Relaxed point defects in BiCo3C9O9 (P63mc)

Each is one defect in a periodic cell, named by the atoms that it adds and removes. Nearby atoms may have rearranged, and its site needn't be the most stable one. Unless it was free, the lattice is the bulk crystal's, which may come from another functional.

One O vacancy (Bi4C36Co12O35), relaxed in r2SCAN+rVV10:
87
Lattice="-10.7403 0 0 5.3701 -9.3013 0 0 0 14.0135" pbc="T T T"
C -1.961 -7.311 0.283
C 1.854 -7.271 0.268
C -0.019 -3.947 0.283
O -5.447 -6.981 0.512
O -2.048 -1.094 0.512
O -8.707 -1.174 0.663
C -5.415 -5.996 1.093
C -2.885 -1.614 1.093
C -7.847 -1.67 1.233
O -2.404 -7.634 1.287
O 2.307 -7.533 1.284
O 0.039 -3.403 1.287
O -2.464 -4.778 1.919
C -3.475 -4.194 1.995
Co -5.342 -4.585 2.119
Co -4.071 -2.383 2.119
Co -6.597 -2.392 2.221
C -7.218 -4.217 2.315
C -5.327 -0.942 2.315
O 0.033 -9.087 2.463
O 2.516 -4.786 2.463
Bi -0.305 -6.025 3.611
C -5.147 -5.324 3.706
C -3.333 -2.182 3.706
C -7.113 -2.094 3.863
O -3.36 -8.661 3.983
O 0.45 -2.061 3.983
O 3.098 -7.989 4.063
C -2.553 -8.216 4.662
C 2.249 -7.499 4.652
O -4.949 -5.846 4.705
C 0.468 -2.982 4.662
O -2.782 -2.093 4.705
O -7.448 -1.901 4.941
Co -1.415 -7.374 5.722
Co 1.06 -6.813 5.748
Co 0.308 -4.389 5.722
C -0.008 -8.548 5.82
C 2.029 -5.02 5.82
C -0.805 -5.736 5.878
O -7.574 -4.764 5.911
O -5.031 -0.361 5.911
Bi -5.322 -3.128 7.037
C -2.205 -7.534 7.269
C 1.738 -7.204 7.327
C 0.052 -3.624 7.269
O -8.698 -1.179 7.451
O -5.517 -6.882 7.555
O -2.169 -1.082 7.555
C -7.865 -1.66 8.073
C -5.449 -5.919 8.171
C -2.969 -1.623 8.171
O -2.687 -7.588 8.304
O 2.266 -7.509 8.294
O -0.142 -3.18 8.304
Co -6.677 -2.346 9.151
Co -5.422 -4.545 9.251
C -7.292 -4.165 9.298
Co -4.145 -2.333 9.251
C -5.409 -0.904 9.298
O -0.068 -9.042 9.402
O 2.427 -4.721 9.402
C -3.544 -4.155 9.392
O -2.541 -4.734 9.532
Bi -0.078 -6.156 10.516
C -7.362 -1.951 10.722
C -5.445 -5.33 10.822
C -3.477 -1.921 10.822
O 3.251 -8.078 11.023
O -3.399 -8.101 11.095
O -0.054 -2.307 11.095
C 2.409 -7.592 11.629
C -2.547 -7.603 11.674
C -0.059 -3.294 11.674
O -7.834 -1.678 11.726
O -5.454 -5.896 11.815
O -2.991 -1.63 11.815
Co -1.329 -6.899 12.708
Co 1.207 -6.898 12.689
Co -0.06 -4.701 12.708
C -0.056 -8.335 12.78
C -1.941 -5.08 12.776
C 1.82 -5.085 12.78
O -2.951 -4.497 12.831
O -7.914 -4.498 12.878
O -5.432 -0.198 12.878
Bi -5.43 -3.066 13.984
